Relaxed point defects in Ag2CdSiSe2S2 (C2)

Each is one defect in a periodic cell, named by the atoms that it adds and removes. Nearby atoms may have rearranged, and its site needn't be the most stable one. Unless it was free, the lattice is the bulk crystal's, which may come from another functional.

Si in place of one S atom (Ag12Cd6S11Se12Si7, charge -2), relaxed in r2SCAN+rVV10:
48
Lattice="4.0226 -8.4564 5.1818 4.0226 8.4564 5.1818 -4.9163 0 10.1957" pbc="T T T"
Si 0.683 1.227 2.062
Ag 1.385 -2.622 3.533
Ag 1.604 2.934 3.452
Se -0.689 -1.238 4.355
Cd 3.976 0.166 5.159
Cd 4.156 6.02 5.353
Cd 4.145 -5.584 5.462
Se 2.07 -3.805 5.91
Se 2.04 1.789 5.934
Ag 0.163 0.019 6.498
S -2.032 1.309 6.926
S 4.479 -1.462 7.128
S 4.475 4.116 7.151
Si 2.762 -2.595 7.711
Si 2.775 -8.238 7.781
Si 2.798 2.937 7.762
S 1.09 -1.422 8.332
S 1.048 3.988 8.393
Ag -0.824 -3.046 8.613
Ag 5.611 -0.111 8.91
Ag -0.971 2.469 8.858
Se -2.736 -1.216 9.155
Se 3.504 -3.946 9.396
Se 3.595 1.62 9.462
Cd 1.501 -5.507 10.167
Cd 1.526 0.207 10.321
Cd 1.401 5.677 10.328
Se -0.471 -3.972 11.096
Se 5.973 -1.209 11.275
Se -0.53 1.556 11.271
Ag -2.657 -0.479 11.722
Ag 4.355 2.814 11.741
Ag 4.12 -3.023 11.805
S 2.055 -1.568 12.133
S 2.057 3.967 12.138
Si 0.331 -8.327 12.752
Si 0.408 -2.727 12.819
Si 0.334 2.957 12.869
S -1.235 -1.559 13.457
S 4.962 1.234 13.544
S -1.188 4.276 13.553
Ag 2.943 -0.206 13.981
Se 1.193 -4.059 14.477
Se 1.121 1.651 14.578
Se 3.444 -1.236 16.328
Ag 1.471 -3.095 16.924
Ag 1.631 2.711 16.949
S 2.734 1.288 18.638

Si in place of one S atom (Ag12Cd6S11Se12Si7, charge -1, atomic moments summing to 0.5 μB), relaxed in r2SCAN+rVV10:
48
Lattice="4.0226 -8.4564 5.1818 4.0226 8.4564 5.1818 -4.9163 0 10.1957" pbc="T T T"
Si 0.433 1.379 1.861
Ag 1.416 -2.595 3.431
Ag 1.772 2.495 3.522
Se -0.596 -1.172 4.321
Cd 3.976 -5.47 5.205
Cd 4.02 0.143 5.212
Cd 4.038 5.884 5.232
Se 1.951 -3.777 5.861
Se 2.017 1.666 6.058
Ag 0.098 -0.125 6.661
S -2.036 1.257 6.964
S 4.487 4.121 7.096
S 4.482 -1.52 7.15
Si 2.684 -8.315 7.738
Si 2.774 -2.69 7.684
Si 2.816 2.969 7.76
S 1.129 -1.55 8.428
S 1.105 4.084 8.361
Ag -0.935 2.615 8.732
Ag -1.145 -2.728 8.816
Ag 5.587 -0.145 8.931
Se 3.599 -4.182 9.241
Se -2.931 -0.947 9.512
Se 3.655 1.676 9.45
Cd 1.535 -5.563 10.185
Cd 1.668 0.15 10.297
Cd 1.511 5.705 10.336
Se -0.399 -3.975 11.06
Se -0.352 1.64 11.132
Se 5.916 -1.291 11.262
Ag 4.029 -3.201 11.613
Ag 4.281 2.815 11.781
S 2.121 -1.597 12.156
Ag -2.419 0.157 12.155
S 2.109 4.103 12.264
Si 0.292 -8.299 12.833
Si 0.43 -2.721 12.786
Si 0.408 2.967 12.842
S -1.218 -1.568 13.474
S 4.933 1.202 13.536
S -1.239 4.151 13.499
Ag 2.998 -0.314 14.071
Se 1.16 -4.053 14.474
Se 1.142 1.59 14.515
Se 3.52 -1.297 16.432
Ag 1.646 2.777 16.791
Ag 1.494 -3.09 16.907
S 2.626 1.326 18.532

Si in place of one Se atom (Ag12Cd6S12Se11Si7, charge -2), relaxed in r2SCAN+rVV10:
48
Lattice="4.0226 -8.4564 5.1818 4.0226 8.4564 5.1818 -4.9163 0 10.1957" pbc="T T T"
S 0.489 1.056 1.76
Ag 1.106 2.967 3.16
Ag 1.443 -2.938 3.701
Se -0.429 -1.147 4.309
Cd 3.932 0.327 5.08
Cd 3.822 5.696 5.134
Cd 3.964 -5.482 5.252
Se 1.965 1.88 5.913
Se 1.984 -3.939 6.055
Ag 0.114 0.128 6.598
S 4.348 -1.32 6.959
S -2.124 1.279 6.988
S 4.486 4.107 7.103
Si 2.772 -8.355 7.734
Si 2.805 2.951 7.746
Si 2.815 -2.61 7.814
S 1.032 -1.458 8.284
S 1.163 4.103 8.485
Ag -1.029 2.794 8.648
Ag -0.933 -2.935 8.888
Ag 5.622 -0.413 8.904
Se -3.011 -1.288 9.344
Si 3.964 -3.717 9.434
Se 3.659 1.57 9.373
Cd 2.038 -5.228 10.209
Cd 1.649 0.05 10.253
Cd 1.597 5.819 10.373
Se -0.317 1.669 11.041
Se -0.346 -4.057 11.186
Se 5.881 -1.307 11.351
Ag -2.168 -0.16 11.554
Ag 4.183 2.609 11.746
Ag 3.848 -3.289 11.805
S 2.15 4.089 12.23
S 2.007 -1.521 12.298
Si 0.28 -8.354 12.845
Si 0.462 2.93 12.807
Si 0.306 -2.671 12.869
S -1.282 3.937 13.442
S -1.389 -1.518 13.464
S 5.205 1.32 13.607
Ag 3.227 -0.176 14.047
Se 1.21 1.595 14.511
Se 1.085 -3.949 14.626
Se 3.483 -1.314 16.408
Ag 1.662 2.723 16.887
Ag 1.294 -3.016 17.191
S 2.611 1.243 18.671

Si in place of one Se atom (Ag12Cd6S12Se11Si7, charge -1, atomic moments summing to 0.5 μB), loosely relaxed in r2SCAN+rVV10:
48
Lattice="4.0226 -8.4564 5.1818 4.0226 8.4564 5.1818 -4.9163 0 10.1957" pbc="T T T"
S 0.434 1.397 2.014
Ag 1.504 -2.894 3.618
Ag 1.444 3.008 3.774
Se -0.398 -1.134 4.275
Cd 3.985 -5.483 5.175
Cd 4.014 5.765 5.179
Se 1.985 -3.961 5.98
Se 2.03 1.648 6.016
Ag -0.027 0.023 6.646
S 4.427 -1.465 7.003
S -2.125 1.338 6.987
S 4.496 4.075 7.092
Si 2.797 -2.682 7.746
Si 2.819 2.931 7.738
Si 2.788 -8.284 7.763
S 1.06 -1.501 8.276
S 1.157 4.087 8.417
Ag -0.978 2.735 8.709
Ag -0.952 -2.937 8.824
Ag 5.538 -0.344 8.898
Se -2.9 -1.17 9.377
Se 3.631 1.579 9.401
Si 3.65 -3.934 9.459
Cd 1.668 -5.3 10.207
Cd 1.582 0.094 10.212
Cd 1.628 5.808 10.315
Se -0.39 1.648 11.092
Se -0.537 -4.041 11.174
Se 6.032 -1.238 11.301
Ag 4.036 -3.141 11.736
Ag -2.452 0.013 11.706
Ag 4.201 2.627 11.755
S 2.019 -1.599 12.147
S 2.138 4.086 12.184
Si 0.306 -8.333 12.844
Si 0.294 -2.687 12.8
Si 0.447 2.946 12.788
S -1.352 -1.473 13.405
S -1.228 4.083 13.433
S 5.101 1.242 13.595
Ag 3.107 -0.267 13.934
Se 1.095 -3.971 14.534
Se 1.222 1.61 14.483
Cd -0.859 0.205 15.312
Se 3.556 -1.256 16.356
Ag 1.596 2.592 16.915
Ag 1.507 -2.977 16.991
S 2.619 1.211 18.696

Si in place of one Ag atom (Ag11Cd6S12Se12Si7, charge +3), loosely relaxed in r2SCAN+rVV10:
48
Lattice="4.0226 -8.4564 5.1818 4.0226 8.4564 5.1818 -4.9163 0 10.1957" pbc="T T T"
S 0.823 1.127 1.89
Si -1.106 -0.046 2.528
Ag 1.467 2.817 3.588
Ag 1.555 -2.944 3.734
Se -0.372 -1.231 4.299
Cd 3.838 0.252 5.215
Cd 4.051 5.65 5.303
Se 2.05 -4.148 5.984
Se 1.863 1.758 6.008
Ag 0.071 -0.069 6.643
S 4.347 -1.484 7.004
S -1.93 1.368 7.123
S 4.481 4.031 7.193
Si 2.748 -2.737 7.651
Si 2.704 2.979 7.751
S 0.959 -1.727 8.234
S 1.031 4.175 8.352
Ag 5.425 -0.028 8.741
Ag -0.983 -3.274 8.78
Ag -1.187 3.032 8.803
Se 3.605 -3.936 9.409
Se 3.454 1.633 9.448
Se -2.745 -1.148 9.534
Cd 1.51 0.003 10.006
Cd 1.663 -5.487 10.296
Cd 1.572 5.768 10.272
Se -0.632 1.584 11.03
Se 6.12 -1.167 11.105
Se -0.486 -4.142 11.18
Si -2.294 0.026 11.505
Ag 4.074 -2.805 11.77
Ag 4.06 2.617 11.845
S 1.984 -1.375 12.102
S 1.921 3.95 12.139
Si 0.341 -2.593 12.611
Si 0.393 -8.195 12.86
Si 0.28 2.9 12.95
S -1.557 -1.308 13.084
S 5.404 1.295 13.481
S -1.347 4.14 13.463
Ag 3.283 -0.06 13.883
Se 1.09 1.482 14.521
Se 1.03 -3.561 14.559
Cd -0.745 -5.368 15.27
Se 3.672 -1.114 16.398
Ag 1.505 2.49 16.947
Ag 1.63 -2.66 17.097
S 2.717 1.274 18.768

Si in place of one Ag atom (Ag11Cd6S12Se12Si7, charge +2, atomic moments summing to 0.6 μB), loosely relaxed in r2SCAN+rVV10:
48
Lattice="4.0226 -8.4564 5.1818 4.0226 8.4564 5.1818 -4.9163 0 10.1957" pbc="T T T"
S 0.531 1.335 1.812
Ag 1.56 -2.83 3.63
Ag 1.471 2.756 3.602
Se -0.397 -1.143 4.207
Cd 3.9 0.19 5.163
Cd 4.052 5.723 5.28
Se 1.969 -4.012 5.958
Se 1.926 1.71 6.003
Ag 0.084 -0.112 6.602
S 4.384 -1.502 7.018
S -1.946 1.32 7.043
S 4.49 4.062 7.167
Si 2.829 -8.346 7.667
Si 2.739 -2.694 7.667
Si 2.752 2.958 7.74
S 0.994 -1.639 8.304
S 1.078 4.125 8.373
Ag 5.474 -0.072 8.749
Ag -1.009 -3.133 8.832
Ag -1.051 2.832 8.775
Se 3.585 -3.961 9.378
Se 3.501 1.612 9.436
Se -2.784 -1.11 9.522
Cd 1.62 -5.497 10.247
Cd 1.537 0.028 10.159
Cd 1.602 5.801 10.249
Se 6.07 -1.152 11.124
Se -0.594 1.574 11.096
Se -0.447 -4.116 11.191
Si -2.388 0.042 11.65
Ag 4.138 -2.921 11.753
Ag 4.044 2.709 11.778
S 2.065 -1.497 12.153
S 1.926 4.039 12.172
Si 0.415 -2.684 12.739
Si 0.383 -8.218 12.86
Si 0.283 2.928 12.915
S -1.349 -1.421 13.201
S 5.214 1.308 13.474
S -1.358 4.127 13.494
Ag 3.188 -0.137 13.943
Se 1.104 1.535 14.508
Se 1.145 -3.81 14.587
Cd -0.881 -5.344 15.265
Se 3.655 -1.151 16.401
Ag 1.531 2.551 16.904
Ag 1.628 -2.761 17.037
S 2.698 1.288 18.705

Si in place of one Cd atom (Ag12Cd5S12Se12Si7, charge +2), relaxed in r2SCAN+rVV10:
48
Lattice="4.0226 -8.4564 5.1818 4.0226 8.4564 5.1818 -4.9163 0 10.1957" pbc="T T T"
S 0.441 1.498 1.7
Ag 1.61 2.715 3.583
Ag 1.443 -2.971 3.679
Se -0.375 -1.001 4.123
Se 2.244 -4.266 5.874
Se 1.944 1.668 5.995
Ag 0.056 -0.115 6.623
S 4.554 -1.539 7.034
S -1.973 1.347 7.073
S 4.389 4.116 7.114
Si 2.717 -8.253 7.597
Si 2.953 -2.755 7.688
Si 2.699 2.98 7.727
S 1.179 -1.704 8.197
S 1.076 4.193 8.41
Ag -0.939 -2.968 8.794
Ag 5.477 -0.012 8.798
Ag -0.872 2.673 8.865
Se 3.644 -4.059 9.41
Se -2.856 -1.141 9.439
Se 3.464 1.584 9.384
Cd 1.565 -5.492 10.269
Cd 1.565 -0.074 10.274
Cd 1.571 5.978 10.273
Se -0.513 -4.067 11.144
Se 5.998 -1.154 11.121
Se -0.334 1.578 11.175
Ag 4.013 2.687 11.69
Ag 4.056 -2.97 11.767
Ag -2.357 -0.01 11.774
S 2.057 4.195 12.141
S 1.949 -1.698 12.359
Si 0.437 2.979 12.824
Si 0.179 -2.758 12.861
Si 0.415 -8.252 12.955
S -1.253 4.115 13.442
S -1.417 -1.542 13.523
S 5.099 1.341 13.475
Ag 3.071 -0.124 13.951
Se 1.199 1.675 14.558
Se 0.889 -4.274 14.674
Si -0.893 -5.628 15.375
Cd -0.885 0.239 15.373
Cd -0.885 5.784 15.372
Se 3.513 -1.019 16.442
Ag 1.673 -2.994 16.873
Ag 1.517 2.706 16.979
S 2.686 1.492 18.858

Si in place of one Cd atom (Ag12Cd5S12Se12Si7, charge +1, atomic moments summing to 0.6 μB), loosely relaxed in r2SCAN+rVV10:
48
Lattice="4.0226 -8.4564 5.1818 4.0226 8.4564 5.1818 -4.9163 0 10.1957" pbc="T T T"
S 0.334 1.29 1.877
Ag 1.586 2.675 3.543
Ag 1.516 -3.001 3.697
Se -0.484 -1.22 4.232
Cd 4.016 0.182 5.186
Se 2.363 -4.279 5.876
Se 1.962 1.675 5.993
Ag 0.068 -0.111 6.578
S 4.557 -1.535 7.084
S -1.968 1.336 7.071
S 4.415 4.134 7.092
Si 2.935 -2.766 7.677
Si 2.722 2.999 7.707
S 1.177 -1.688 8.191
S 1.059 4.157 8.381
Ag -0.95 -2.957 8.745
Ag 5.537 0.029 8.815
Ag -0.99 2.758 8.867
Se 3.625 -4.08 9.4
Se -2.86 -1.155 9.412
Se 3.521 1.65 9.384
Cd 1.561 0.05 10.163
Cd 1.55 -5.503 10.278
Cd 1.451 5.86 10.349
Se -0.497 -4.013 11.101
Se 5.967 -1.191 11.147
Se -0.384 1.601 11.148
Ag 4.137 2.702 11.726
Ag 4.035 -2.969 11.753
Ag -2.426 0.021 11.755
S 1.989 -1.535 12.174
S 2.054 4.106 12.159
Si 0.257 -2.625 12.75
Si 0.393 2.947 12.838
Si 6.7 0.067 12.906
Si 0.395 -8.223 12.966
S -1.291 4.113 13.428
S -1.402 -1.494 13.452
S 5.065 1.262 13.548
S -1.268 -6.932 13.736
Ag 3 -0.143 13.964
Se 0.947 -4.024 14.482
Se 1.154 1.679 14.598
Cd -0.903 5.798 15.359
Si -0.621 -5.636 15.522
Se 3.47 -1.012 16.469
Ag 1.65 -3.026 16.816
Ag 1.579 2.73 17.039
